Relaxed surfaces of MgTiMoP3O12 (R3c)

Miller indices refer to the conventional cell with roughly a = 8.7 Å, c = 21.1 Å. A slab's termination, or an adsorbate's site, needn't be the most stable one. Unless it was free, the lattice is the bulk crystal's, which may come from another functional.

A (10-14) slab (6 Mg, 6 Mo, 72 O, 18 P and 6 Ti atoms, net moment 18 μB), relaxed in r2SCAN+rVV10+U with the first 40 atoms held:
108
Lattice="8.6475 0 0 0 12.1303 0 0 0 27.6557" pbc="T T F"
O 8.033 5.618 11.602
O 0.614 11.684 11.602
O 3.607 6.04 11.801
O 5.041 12.105 11.801
O 7.838 3.188 12.023
O 0.81 9.253 12.023
Ti 0 1.489 12.068
Ti 0 7.554 12.068
P 7.416 4.582 12.573
O 5.896 4.821 12.642
P 1.232 10.647 12.573
O 2.752 10.886 12.642
O 1.638 2.007 12.838
O 7.009 8.072 12.838
O 3.469 3.798 13.347
O 5.179 9.863 13.347
O 7.819 0.852 13.634
O 0.829 6.918 13.634
Mg 4.324 5.747 13.845
Mg 4.324 11.812 13.845
P 2.572 2.67 13.892
P 6.075 8.736 13.892
O 7.93 4.763 13.963
O 0.717 10.828 13.963
O 3.48 1.532 14.421
O 5.167 7.597 14.421
O 5.782 0.657 15.025
O 1.761 3.275 14.989
O 2.866 6.722 15.025
O 6.886 9.34 14.989
P 7.307 0.914 15.103
P 1.341 6.979 15.103
O 7.604 2.252 15.695
Mo 0 3.994 15.7
O 1.044 8.317 15.695
Mo 0 10.059 15.7
O 4.938 5.519 15.854
O 3.71 11.584 15.854
O 0.717 5.94 16.053
O 7.93 12.005 16.053
O 4.729 6.053 7.438
O 3.918 12.118 7.438
O 5.04 3.435 7.504
O 3.607 9.5 7.504
Ti 4.194 1.775 8.067
Ti 4.454 7.84 8.067
P 5.425 4.823 8.201
O 6.908 5.085 8.229
P 3.223 10.888 8.201
O 1.739 11.15 8.229
O 2.527 2.323 8.426
O 6.121 8.389 8.426
O 0.729 4.004 9.108
O 7.918 10.069 9.108
O 5.034 1.264 9.56
P 1.606 2.898 9.622
O 4.84 4.766 9.586
Mg 8.283 5.584 9.582
O 3.613 7.329 9.56
P 7.042 8.963 9.622
O 3.808 10.831 9.586
Mg 0.364 11.65 9.582
O 0.825 1.642 10.097
O 7.822 7.707 10.097
O 2.556 3.351 10.686
O 6.092 9.416 10.686
O 7.16 0.837 10.785
O 1.487 6.902 10.785
P 5.675 1.103 11.007
P 2.972 7.169 11.007
Mo 4.3 4.086 11.457
Mo 4.347 10.152 11.457
O 5.356 2.368 11.73
O 3.291 8.433 11.73
O 5.207 3.106 16.196
O 3.441 9.172 16.196
Ti 4.342 1.418 16.353
Ti 4.305 7.483 16.353
P 5.59 4.474 16.783
P 3.057 10.539 16.783
O 7.096 4.742 16.874
O 1.551 10.807 16.874
O 2.857 2.138 17.154
O 5.79 8.203 17.154
O 0.889 3.696 17.65
O 7.759 9.761 17.65
O 5.137 0.8 17.852
O 3.51 6.865 17.852
Mg 0.134 5.8 18.011
Mg 8.513 11.865 18.011
P 1.728 2.51 18.19
O 5.095 4.621 18.212
P 6.919 8.575 18.19
O 3.552 10.686 18.212
O 0.938 1.272 18.438
O 7.709 7.337 18.438
O 7.143 0.307 19.217
O 1.504 6.372 19.217
P 5.7 0.68 19.343
P 2.947 6.745 19.343
O 2.452 2.998 19.467
O 6.195 9.064 19.467
Mo 4.277 3.74 19.767
Mo 4.371 9.805 19.767
O 5.443 2.063 19.964
O 3.205 8.128 19.964
O 3.726 5.702 20.138
O 4.921 11.767 20.138

A (11-20) slab (6 Mg, 6 Mo, 72 O, 18 P and 6 Ti atoms, net moment 18 μB), relaxed in r2SCAN+rVV10+U with the first 46 atoms held:
108
Lattice="8.5067 0 0 -0.2839 12.1269 0 0 0 29.0795" pbc="T T F"
O 5.24 7.046 11.674
O 2.761 11.153 11.788
O 7.418 2.281 11.854
P 4.203 2.969 11.967
O 1.032 3.599 11.977
P -0.051 2.969 12.788
O 5.286 3.599 12.779
O 3.165 2.281 12.902
O 7.014 11.153 12.968
O 0.987 7.046 13.082
P 5.313 7.305 13.199
P 2.698 10.912 13.308
O 5.873 8.656 13.496
O 0.505 1.843 13.696
O 7.885 4.084 13.685
O 3.846 7.209 13.711
O 2.181 9.506 13.73
O 6.287 6.288 13.823
O 4.083 11.126 13.822
O 1.703 11.926 13.926
Ti 2.407 1.745 14.54
Mo 5.979 4.334 14.54
Mg 8.337 6.043 14.54
Ti 2.265 7.809 14.54
Mo 5.837 10.398 14.54
Mg 8.195 12.107 14.54
O 1.845 5.862 15.154
O 6.429 0.225 15.257
O 2.323 3.443 15.349
O 4.225 5.063 15.257
O 3.988 1.145 15.368
O 0.363 7.907 15.383
O 7.743 10.147 15.395
O 6.015 2.593 15.584
P 2.84 4.849 15.771
P 5.455 1.241 15.88
O 1.129 0.982 15.998
O 7.156 5.089 16.112
O 3.023 8.344 16.178
P -0.193 9.032 16.291
O 5.144 9.662 16.301
P 4.061 9.032 17.112
O 0.891 9.662 17.102
O 7.276 8.344 17.225
O 2.903 5.089 17.291
O 5.382 0.982 17.406
O 1.116 0.712 7.378
O 6.569 4.84 7.427
O 4.734 9.453 7.365
O 2.444 8.838 8.54
P 3.948 9.183 8.56
P 1.4 1.156 8.732
P 6.889 4.678 8.837
O 1.979 2.575 8.972
O 8.359 4.802 9.279
O 6.407 3.266 9.426
O 4.732 7.947 9.366
O 2.346 0.215 9.563
O -0.022 1.284 9.561
O 3.902 10.338 9.647
O 6.087 5.765 9.734
Mo 1.564 4.157 10.106
Mo 1.831 10.254 10.059
Ti 6.899 1.702 10.229
Ti 6.36 7.686 10.273
Mg 4.056 5.979 10.426
Mg 3.937 12.124 10.51
O 6.112 11.926 10.736
O 1.973 6.165 10.883
O 8.145 7.235 10.943
O -0.045 10.903 10.918
O 6.456 9.459 10.991
O 4.771 1.827 11.073
O 3.574 4.057 11.051
O 1.767 8.577 11.267
P 7.051 10.845 11.414
P 1.078 7.272 11.52
P 1.22 1.208 17.56
P 7.193 4.782 17.666
O 1.909 2.514 17.813
O 4.629 7.891 18.006
O 3.433 10.12 18.029
O 8.287 1.172 18.137
O 6.598 3.395 18.088
O 2.115 0.101 18.197
O 0.097 4.84 18.161
O 6.254 5.862 18.344
Mg 4.079 6.061 18.57
Mg 3.914 12.042 18.653
Ti 6.502 1.623 18.806
Ti 6.757 7.766 18.851
Mo 1.973 4.19 19.021
Mo 1.423 10.22 18.974
O 5.945 11.829 19.345
O 4.044 4.275 19.432
O 2.204 6.278 19.517
O -0.164 7.348 19.518
O 4.874 1.884 19.714
O 6.265 9.33 19.654
O 8.217 10.866 19.8
O 1.837 8.639 20.107
P 6.747 10.741 20.242
P 1.258 7.219 20.347
O 2.586 2.775 20.539
P 4.09 3.12 20.519
O 4.876 3.389 21.714
O 0.974 6.775 21.702
O 6.427 10.904 21.652

A (01-12) slab (4 Mg, 4 Mo, 48 O, 12 P and 4 Ti atoms, net moment 12 μB), relaxed in r2SCAN+rVV10+U with the first 26 atoms held:
72
Lattice="8.5067 0 0 0 8.6475 0 0 0 26.8269" pbc="T T F"
O 4.875 5.179 11.454
O 0.621 7.792 11.454
Mo 2.528 0 11.704
Mo 6.781 4.324 11.704
P 5.667 1.232 12.219
P 1.414 3.092 12.219
O 4.282 0.717 12.433
O 0.029 3.606 12.433
O 1.35 1.572 12.459
O 5.604 2.752 12.459
O 6.662 0.614 13.232
O 2.409 3.71 13.232
Mg 0.17 0 13.413
Mg 4.423 4.324 13.413
O 6.473 5.041 13.658
O 2.22 7.93 13.658
O 3.266 5.782 14.416
O 7.52 7.19 14.416
O 0.408 5.152 14.579
O 4.661 7.819 14.579
P 7.447 5.664 14.675
P 3.194 7.307 14.675
Ti 6.241 0 15.179
Ti 1.988 4.324 15.179
O 8.144 0.844 15.277
O 3.891 3.48 15.277
O 2.256 0.79 7.326
O 6.92 3.716 7.264
O 7.305 1.431 8.399
Mg 0.641 0.697 8.478
O 4.586 0.742 8.458
P 3.13 1.282 8.453
O 3.201 2.825 8.495
P 7.437 3.074 8.467
O 0.543 3.146 8.576
Ti 6.145 0.049 9.22
Ti 2.043 4.167 9.214
O 8.016 7.797 9.234
O 3.625 5.259 9.252
O 2.358 0.785 9.722
O 1.016 5.836 9.701
O 5.325 7.05 9.692
O 6.884 3.453 9.823
P 4.284 6.096 10.363
P 0.052 6.827 10.374
O 6.219 0.884 10.81
O 2.052 3.416 10.853
O 7.42 6.142 11.055
O 3.235 6.893 11.074
O 5.543 1.705 15.629
O 1.265 2.667 15.563
O 6.864 5.388 16.041
O 2.563 7.59 16.006
P 0.26 1.766 16.351
P 4.522 2.587 16.387
O 6.307 7.944 16.838
O 2.083 5.004 16.888
O 7.686 2.62 16.952
O 3.564 1.714 17.146
O 0.93 0.986 17.448
O 5.145 3.624 17.379
Mo 2.615 8.55 17.748
Mo 7.149 4.368 17.753
O 4.273 7.298 18.103
Mg 4.37 5.271 18.262
P 5.812 7.568 18.308
P 1.655 5.442 18.388
O 1.456 6.946 18.396
O 6.213 6.07 18.599
O 0.362 4.713 18.705
O 2.793 4.956 19.251
O 6.19 8.587 19.279

A (10-14) slab (10 Mg, 10 Mo, 120 O, 30 P and 10 Ti atoms, net moment 22 μB), relaxed in r2SCAN+rVV10+U with the first 70 atoms held:
180
Lattice="8.6475 0 0 0 12.1303 0 0 0 36.16" pbc="T T F"
P 2.572 2.67 13.892
P 6.075 8.736 13.892
O 7.93 4.763 13.963
O 0.717 10.828 13.963
O 3.48 1.532 14.421
O 5.167 7.597 14.421
O 5.782 0.657 15.025
O 1.761 3.275 14.989
O 2.866 6.722 15.025
O 6.886 9.34 14.989
P 7.307 0.914 15.103
P 1.341 6.979 15.103
O 7.604 2.252 15.695
Mo 0 3.994 15.7
O 1.044 8.317 15.695
Mo 0 10.059 15.7
O 4.938 5.519 15.854
O 3.71 11.584 15.854
O 0.717 5.94 16.053
O 7.93 12.005 16.053
Ti 4.324 1.39 16.321
O 5.133 3.089 16.275
Ti 4.324 7.455 16.321
O 3.514 9.154 16.275
P 5.555 4.482 16.826
P 3.092 10.548 16.826
O 7.075 4.721 16.894
O 1.572 10.786 16.894
O 2.686 1.907 17.09
O 5.962 7.972 17.09
O 0.855 3.699 17.6
O 7.792 9.764 17.6
O 5.152 0.753 17.887
O 3.495 6.818 17.887
P 1.751 2.571 18.144
Mg 0 5.647 18.097
P 6.896 8.636 18.144
Mg 0 11.713 18.097
O 5.041 4.664 18.215
O 3.606 10.729 18.215
O 0.844 1.433 18.673
O 7.804 7.498 18.673
O 2.563 3.175 19.242
O 6.085 9.24 19.242
O 7.19 0.557 19.277
O 1.458 6.622 19.277
P 5.664 0.815 19.355
P 2.983 6.88 19.355
O 5.368 2.153 19.947
O 3.28 8.218 19.947
Mo 4.324 3.894 19.952
Mo 4.324 9.959 19.952
O 8.033 5.419 20.107
O 0.614 11.484 20.107
O 3.607 5.841 20.306
O 5.041 11.906 20.306
O 7.838 2.989 20.528
O 0.81 9.054 20.528
Ti 0 1.29 20.573
Ti 0 7.355 20.573
P 7.416 4.383 21.078
O 5.896 4.622 21.147
P 1.232 10.448 21.078
O 2.752 10.687 21.147
O 1.638 1.808 21.342
O 7.009 7.873 21.342
O 3.469 3.599 21.852
O 5.179 9.664 21.852
O 7.819 0.653 22.139
O 0.829 6.718 22.139
O 4.711 6.017 7.492
O 3.937 12.082 7.492
O 5.033 3.412 7.569
O 3.615 9.477 7.569
Ti 4.186 1.747 8.112
Ti 4.461 7.812 8.112
P 5.449 4.803 8.229
O 6.931 5.071 8.183
P 3.198 10.868 8.229
O 1.716 11.136 8.183
O 2.489 2.291 8.407
O 6.158 8.356 8.407
O 0.74 4.012 9.124
O 7.907 10.077 9.124
O 5.011 1.238 9.633
P 1.607 2.888 9.61
Mg 8.255 5.561 9.579
O 3.636 7.303 9.633
P 7.04 8.953 9.61
Mg 0.392 11.626 9.579
O 4.96 4.765 9.654
O 3.687 10.831 9.654
O 0.8 1.649 10.104
O 7.847 7.714 10.104
O 2.587 3.316 10.659
O 6.06 9.382 10.659
O 7.141 0.813 10.848
O 1.506 6.878 10.848
P 5.652 1.072 11.069
P 2.996 7.138 11.069
Mo 4.312 4.057 11.471
Mo 4.336 10.122 11.471
O 7.978 5.639 11.597
O 0.669 11.704 11.597
O 5.34 2.326 11.819
O 3.308 8.391 11.819
O 3.626 5.998 11.861
O 5.022 12.063 11.861
Ti 8.646 1.493 12.049
O 7.842 3.216 11.994
Ti 0.002 7.558 12.049
O 0.806 9.281 11.994
P 7.398 4.581 12.584
P 1.25 10.646 12.584
O 5.879 4.818 12.657
O 2.769 10.883 12.657
O 1.643 2.027 12.821
O 7.004 8.092 12.821
O 3.459 3.813 13.359
O 5.189 9.878 13.359
O 7.831 0.864 13.632
O 0.817 6.929 13.632
Mg 4.332 5.731 13.881
Mg 4.316 11.796 13.881
P 2.58 2.463 22.394
Mg 4.34 5.559 22.381
P 6.067 8.528 22.394
Mg 4.308 11.624 22.381
O 7.937 4.517 22.477
O 0.711 10.582 22.477
O 3.482 1.331 22.907
O 5.166 7.396 22.907
O 5.772 0.5 23.486
O 1.765 3.049 23.499
O 2.875 6.565 23.486
O 6.883 9.114 23.499
P 7.293 0.698 23.595
P 1.354 6.763 23.595
Mo 0.032 3.747 24.245
Mo 8.616 9.812 24.245
O 7.679 1.984 24.254
O 0.968 8.049 24.254
O 4.975 5.398 24.398
O 3.672 11.463 24.398
O 0.794 5.662 24.509
O 7.853 11.727 24.509
O 5.242 2.964 24.667
O 3.405 9.029 24.667
Ti 4.362 1.27 24.842
Ti 4.285 7.335 24.842
P 5.62 4.317 25.292
P 3.028 10.382 25.292
O 7.132 4.558 25.386
O 1.516 10.623 25.386
O 2.909 2.009 25.676
O 5.739 8.074 25.676
O 0.905 3.5 26.188
O 7.742 9.565 26.188
O 5.169 0.635 26.329
O 3.478 6.7 26.329
Mg 0.134 5.633 26.476
Mg 8.513 11.698 26.476
P 1.762 2.32 26.71
O 5.122 4.439 26.722
P 6.886 8.385 26.71
O 3.525 10.505 26.722
O 0.997 1.059 26.914
O 7.651 7.124 26.914
O 7.169 0.16 27.701
O 1.479 6.225 27.701
P 5.722 0.52 27.824
P 2.926 6.585 27.824
O 2.468 2.793 28.002
O 6.18 8.859 28.002
Mo 4.28 3.576 28.27
Mo 4.367 9.641 28.27
O 5.453 1.898 28.448
O 3.194 7.963 28.448
O 3.699 5.533 28.613
O 4.948 11.599 28.613

A (10-14) slab (10 Mg, 10 Mo, 120 O, 30 P and 10 Ti atoms, net moment 18 μB), relaxed in r2SCAN+rVV10+U with the first 70 atoms held:
180
Lattice="8.6475 0 0 0 12.1303 0 0 0 36.16" pbc="T T F"
P 2.572 2.67 13.892
P 6.075 8.736 13.892
O 7.93 4.763 13.963
O 0.717 10.828 13.963
O 3.48 1.532 14.421
O 5.167 7.597 14.421
O 5.782 0.657 15.025
O 1.761 3.275 14.989
O 2.866 6.722 15.025
O 6.886 9.34 14.989
P 7.307 0.914 15.103
P 1.341 6.979 15.103
O 7.604 2.252 15.695
Mo 0 3.994 15.7
O 1.044 8.317 15.695
Mo 0 10.059 15.7
O 4.938 5.519 15.854
O 3.71 11.584 15.854
O 0.717 5.94 16.053
O 7.93 12.005 16.053
Ti 4.324 1.39 16.321
O 5.133 3.089 16.275
Ti 4.324 7.455 16.321
O 3.514 9.154 16.275
P 5.555 4.482 16.826
P 3.092 10.548 16.826
O 7.075 4.721 16.894
O 1.572 10.786 16.894
O 2.686 1.907 17.09
O 5.962 7.972 17.09
O 0.855 3.699 17.6
O 7.792 9.764 17.6
O 5.152 0.753 17.887
O 3.495 6.818 17.887
P 1.751 2.571 18.144
Mg 0 5.647 18.097
P 6.896 8.636 18.144
Mg 0 11.713 18.097
O 5.041 4.664 18.215
O 3.606 10.729 18.215
O 0.844 1.433 18.673
O 7.804 7.498 18.673
O 2.563 3.175 19.242
O 6.085 9.24 19.242
O 7.19 0.557 19.277
O 1.458 6.622 19.277
P 5.664 0.815 19.355
P 2.983 6.88 19.355
O 5.368 2.153 19.947
O 3.28 8.218 19.947
Mo 4.324 3.894 19.952
Mo 4.324 9.959 19.952
O 8.033 5.419 20.107
O 0.614 11.484 20.107
O 3.607 5.841 20.306
O 5.041 11.906 20.306
O 7.838 2.989 20.528
O 0.81 9.054 20.528
Ti 0 1.29 20.573
Ti 0 7.355 20.573
P 7.416 4.383 21.078
O 5.896 4.622 21.147
P 1.232 10.448 21.078
O 2.752 10.687 21.147
O 1.638 1.808 21.342
O 7.009 7.873 21.342
O 3.469 3.599 21.852
O 5.179 9.664 21.852
O 7.819 0.653 22.139
O 0.829 6.718 22.139
O 4.709 6.003 7.51
O 3.938 12.068 7.51
O 5.024 3.407 7.597
O 3.624 9.473 7.597
Ti 4.177 1.737 8.121
O 6.952 5.061 8.134
Ti 4.471 7.802 8.121
O 1.696 11.126 8.134
P 5.471 4.797 8.233
P 3.177 10.862 8.233
O 2.466 2.271 8.385
O 6.181 8.336 8.385
O 0.74 4.004 9.138
O 7.907 10.07 9.138
O 5.009 1.231 9.642
P 1.612 2.875 9.602
Mg 8.236 5.543 9.572
O 3.639 7.296 9.642
P 7.035 8.94 9.602
Mg 0.411 11.608 9.572
O 5.052 4.777 9.684
O 3.595 10.842 9.684
O 0.803 1.641 10.109
O 7.844 7.707 10.109
O 2.62 3.293 10.63
O 6.028 9.358 10.63
O 7.14 0.815 10.857
O 1.507 6.88 10.857
P 5.65 1.072 11.075
P 2.998 7.137 11.075
Mo 4.322 4.058 11.469
Mo 4.326 10.123 11.469
O 7.978 5.632 11.596
O 0.669 11.697 11.596
O 5.339 2.324 11.829
O 3.309 8.389 11.829
O 3.626 5.994 11.865
O 5.022 12.059 11.865
Ti 8.646 1.488 12.045
O 7.842 3.21 11.999
Ti 0.002 7.553 12.045
O 0.806 9.275 11.999
P 7.398 4.578 12.586
P 1.25 10.643 12.586
O 5.879 4.815 12.662
O 2.768 10.88 12.662
O 1.642 2.027 12.819
O 7.006 8.092 12.819
O 3.457 3.81 13.352
O 5.19 9.875 13.352
O 7.832 0.864 13.632
O 0.815 6.929 13.632
Mg 4.329 5.729 13.879
Mg 4.319 11.795 13.879
P 2.58 2.463 22.393
Mg 4.34 5.561 22.375
P 6.067 8.529 22.393
Mg 4.308 11.626 22.375
O 7.937 4.517 22.478
O 0.71 10.582 22.478
O 3.481 1.332 22.908
O 5.167 7.397 22.908
O 5.773 0.5 23.488
O 1.764 3.051 23.498
O 2.875 6.565 23.488
O 6.883 9.116 23.498
P 7.293 0.698 23.594
P 1.354 6.764 23.594
Mo 0.033 3.747 24.243
Mo 8.615 9.812 24.243
O 7.68 1.986 24.253
O 0.968 8.051 24.253
O 4.975 5.396 24.398
O 3.672 11.461 24.398
O 0.792 5.663 24.508
O 7.855 11.728 24.508
O 5.241 2.962 24.669
O 3.406 9.028 24.669
Ti 4.362 1.268 24.841
Ti 4.286 7.333 24.841
P 5.62 4.316 25.291
P 3.027 10.381 25.291
O 7.133 4.556 25.383
O 1.514 10.621 25.383
O 2.908 2.007 25.675
O 5.74 8.072 25.675
O 0.904 3.499 26.186
O 7.743 9.564 26.186
O 5.168 0.631 26.327
O 3.48 6.697 26.327
Mg 0.134 5.629 26.475
Mg 8.513 11.694 26.475
P 1.761 2.318 26.709
O 5.128 4.439 26.724
P 6.887 8.383 26.709
O 3.519 10.504 26.724
O 0.995 1.058 26.912
O 7.653 7.123 26.912
O 7.17 0.16 27.698
O 1.477 6.226 27.698
P 5.722 0.516 27.822
P 2.926 6.581 27.822
O 2.465 2.794 28.001
O 6.183 8.859 28.001
Mo 4.281 3.571 28.267
Mo 4.367 9.636 28.267
O 5.452 1.894 28.447
O 3.196 7.959 28.447
O 3.697 5.528 28.61
O 4.95 11.593 28.61

A (01-12) slab (6 Mg, 6 Mo, 72 O, 18 P and 6 Ti atoms, net moment 18 μB), relaxed in r2SCAN+rVV10+U with the first 46 atoms held:
108
Lattice="8.5067 0 0 0 8.6475 0 0 0 32.8904" pbc="T T F"
O 4.282 0.717 12.433
O 0.029 3.606 12.433
O 1.35 1.572 12.459
O 5.604 2.752 12.459
O 6.662 0.614 13.232
O 2.409 3.71 13.232
Mg 0.17 0 13.413
Mg 4.423 4.324 13.413
O 6.473 5.041 13.658
O 2.22 7.93 13.658
O 3.266 5.782 14.416
O 7.52 7.19 14.416
O 0.408 5.152 14.579
O 4.661 7.819 14.579
P 7.447 5.664 14.675
P 3.194 7.307 14.675
Ti 6.241 0 15.179
Ti 1.988 4.324 15.179
O 8.144 0.844 15.277
O 3.891 3.48 15.277
O 5.484 1.638 15.714
O 1.231 2.686 15.714
O 6.887 5.368 16.026
O 2.634 7.604 16.026
P 0.193 1.751 16.402
P 4.446 2.572 16.402
O 2.073 5.133 16.876
O 6.326 7.838 16.876
O 3.363 1.761 17.032
O 7.616 2.563 17.032
O 0.763 0.855 17.517
O 5.017 3.469 17.517
Mo 2.67 0 17.768
Mo 6.923 4.324 17.768
P 1.555 5.555 18.282
P 5.809 7.416 18.282
O 0.171 5.041 18.496
O 5.746 5.896 18.523
O 1.492 7.075 18.523
O 4.424 7.93 18.496
O 2.551 4.938 19.296
O 6.804 8.033 19.296
Mg 0.312 0 19.477
Mg 4.565 4.324 19.477
O 2.361 0.717 19.722
O 6.615 3.607 19.722
O 6.953 3.694 7.22
O 2.264 0.807 7.313
O 7.29 1.423 8.395
P 7.439 3.062 8.44
Mg 0.634 0.7 8.451
O 4.584 0.746 8.469
P 3.13 1.283 8.451
O 3.205 2.824 8.519
O 0.543 3.109 8.582
Ti 6.137 0.061 9.25
Ti 2.028 4.146 9.238
O 3.567 5.298 9.204
O 8.002 7.793 9.208
O 2.345 0.769 9.707
O 0.979 5.807 9.677
O 5.31 7.046 9.671
O 6.861 3.467 9.779
P 4.268 6.086 10.326
P 0.039 6.82 10.341
O 6.21 0.884 10.844
O 2.04 3.416 10.883
O 7.403 6.163 11.047
O 3.261 6.877 11.107
O 4.859 5.099 11.354
O 0.648 7.777 11.4
Mo 6.779 4.328 11.651
Mo 2.524 8.647 11.678
P 5.658 1.247 12.269
P 1.41 3.082 12.267
O 7.683 1.469 20.514
O 3.386 2.856 20.489
O 4.754 0.801 20.752
P 3.306 1.342 20.773
P 7.554 2.994 20.779
O 0.48 3.564 20.79
Ti 2.166 4.351 21.303
O 4.068 5.143 21.335
O 8.254 7.746 21.341
Ti 6.4 8.626 21.274
O 5.693 6.962 21.632
O 1.467 6.049 21.714
O 2.653 1.078 22.116
O 6.805 3.243 22.064
P 4.666 6.087 22.416
P 0.402 6.883 22.46
O 6.541 0.649 22.992
O 2.258 3.647 22.96
O 3.58 6.968 22.963
O 7.968 5.981 23.203
O 5.302 5.324 23.544
O 1.003 7.927 23.454
Mo 3.008 0.044 23.809
Mo 6.976 4.195 23.8
O 0.134 2.927 24.037
Mg 0.201 0.921 24.286
P 1.647 3.218 24.374
P 6.037 1.101 24.473
O 5.807 2.6 24.461
O 4.745 0.352 24.746
O 2.054 1.726 24.678
O 7.166 0.648 25.364
O 1.912 4.229 25.392

A (11-20) slab (10 Mg, 10 Mo, 120 O, 30 P and 10 Ti atoms, net moment 30 μB), relaxed in r2SCAN+rVV10+U with the first 66 atoms held:
180
Lattice="8.5067 0 0 -0.2839 12.1269 0 0 0 37.727" pbc="T T F"
O 1.845 5.862 15.154
O 6.429 0.225 15.257
O 2.323 3.443 15.349
O 4.225 5.063 15.257
O 3.988 1.145 15.368
O 0.363 7.907 15.383
O 7.743 10.147 15.395
O 6.015 2.593 15.584
P 2.84 4.849 15.771
P 5.455 1.241 15.88
O 1.129 0.982 15.997
O 7.156 5.089 16.112
O 3.023 8.344 16.178
P -0.193 9.032 16.291
O 5.144 9.662 16.301
P 4.061 9.032 17.112
O 0.891 9.662 17.102
O 7.276 8.344 17.225
O 2.903 5.089 17.291
O 5.382 0.982 17.406
P 1.201 1.241 17.523
P 7.093 4.849 17.632
O 1.762 2.593 17.82
O 8.241 1.145 18.035
O 4.616 7.907 18.02
O 3.49 10.147 18.008
O 2.176 0.225 18.146
O 6.576 3.443 18.054
O -0.029 5.063 18.146
O 6.098 5.862 18.249
Ti 6.661 1.745 18.863
Mo 1.726 4.334 18.863
Mg 4.084 6.043 18.863
Ti 6.519 7.809 18.863
Mo 1.584 10.398 18.863
Mg 3.942 12.107 18.863
O 5.956 11.926 19.478
O 2.034 6.288 19.581
O -0.171 11.126 19.581
O 4.758 1.843 19.707
O 3.632 4.084 19.719
O 8.099 7.209 19.692
O 6.434 9.506 19.673
O 1.62 8.656 19.907
P 6.951 10.912 20.095
P 1.059 7.305 20.204
O 5.24 7.046 20.321
O 2.761 11.153 20.436
O 7.418 2.281 20.502
P 4.203 2.969 20.615
O 1.032 3.599 20.625
P -0.051 2.969 21.436
O 5.286 3.599 21.426
O 3.165 2.281 21.549
O 7.014 11.153 21.615
O 0.987 7.046 21.729
P 5.313 7.305 21.847
P 2.698 10.912 21.956
O 5.873 8.656 22.143
O 0.505 1.843 22.343
O 7.885 4.084 22.332
O 3.846 7.209 22.359
O 2.181 9.506 22.378
O 6.287 6.288 22.47
O 4.083 11.126 22.47
O 1.703 11.926 22.573
O 6.249 4.499 7.539
O 3.441 8.608 7.675
O 0.79 11.977 8.419
O 1.655 2.461 8.77
O 5.812 8.884 8.781
P 6.718 4.726 8.899
P 4.206 8.966 8.861
O 8.234 4.966 9.119
P 1.286 1.073 9.276
O 3.767 10.356 9.488
O 5.919 5.887 9.645
O 6.458 3.416 9.822
Mo 1.388 4.205 9.945
O 4.172 7.904 10.048
O 8.439 1.4 10.066
Mo 1.67 10.591 10.11
O 2.389 0.568 10.274
Ti 6.202 7.818 10.274
Ti 6.777 1.845 10.631
Mg 3.955 5.998 10.648
Mg 4.016 12.004 10.703
O 1.816 6.158 10.768
O 6.038 11.971 10.808
O 3.41 3.954 10.861
O 7.979 7.234 10.884
O 1.535 8.63 10.912
O -0.132 10.993 10.96
O 4.789 1.832 11.184
O 6.362 9.52 11.247
P 0.937 7.325 11.362
P 6.982 10.887 11.482
O 0.887 3.556 11.814
P 4.09 3.033 11.905
O 5.317 6.9 11.877
O 2.84 10.833 11.878
O 7.216 2.346 12.334
O 5.04 3.912 12.679
O 3.12 2.334 12.901
P -0.034 3.061 12.891
O 0.982 7.123 12.927
O 7.024 11.263 12.988
P 5.344 7.302 13.352
P 2.64 10.83 13.394
O 5.903 8.651 13.608
O 0.587 1.955 13.762
O 7.997 4.231 13.755
O 3.854 7.237 13.795
O 2.024 9.487 13.828
O 1.668 11.944 13.854
O 6.309 6.328 14.04
O 3.989 11.057 13.995
Mg 8.48 0 14.533
Ti 2.42 1.756 14.543
Mo 5.977 4.343 14.527
Mg 8.337 6.109 14.525
Ti 2.236 7.787 14.546
Mo 5.842 10.419 14.555
Mg 8.479 0.045 23.202
Ti 2.378 1.724 23.181
Mo 5.984 4.356 23.172
Mg 8.338 6.063 23.194
Ti 2.278 7.819 23.184
Mo 5.835 10.407 23.2
O 6.451 0.264 23.687
O 4.131 4.993 23.732
O 3.996 1.173 23.932
O 2.166 3.423 23.899
O 1.81 5.881 23.873
O 0.445 8.018 23.965
O 7.855 10.295 23.972
O 6.045 2.588 24.119
P 2.782 4.767 24.333
P 5.486 1.238 24.375
O 7.166 5.199 24.739
O 1.124 1.059 24.8
O 2.978 8.398 24.826
P -0.176 9.125 24.836
O 4.898 9.976 25.048
O 7.074 8.41 25.393
O 5.459 0.837 25.85
O 2.982 4.769 25.849
P 3.948 9.096 25.822
O 0.745 9.62 25.913
P 7.124 4.824 26.245
P 1.079 1.261 26.365
O 6.504 3.456 26.48
O 4.647 7.896 26.543
O 8.12 1.171 26.843
O 1.677 2.567 26.815
O 0.01 4.93 26.767
O 6.18 5.908 26.918
O 3.268 10.017 26.866
O 1.958 0.095 26.959
Mg 4.157 5.94 27.024
Ti 6.635 7.909 27.096
Mg 3.813 12.061 27.078
Ti 6.344 1.754 27.453
O 2.247 6.632 27.453
Mo 1.812 4.527 27.617
O 4.314 1.841 27.679
O 8.297 7.464 27.661
Mo 1.246 10.268 27.781
O 6.316 9.479 27.905
O 5.777 11.951 28.082
O 3.909 4.293 28.239
P 1.144 7.136 28.451
O 8.092 11.03 28.608
P 6.576 10.79 28.828
O 5.954 2.82 28.946
P 4.347 2.902 28.866
O 1.513 8.525 28.957
O 0.932 5.913 29.308
O 3.583 2.545 30.052
O 6.107 10.562 30.188
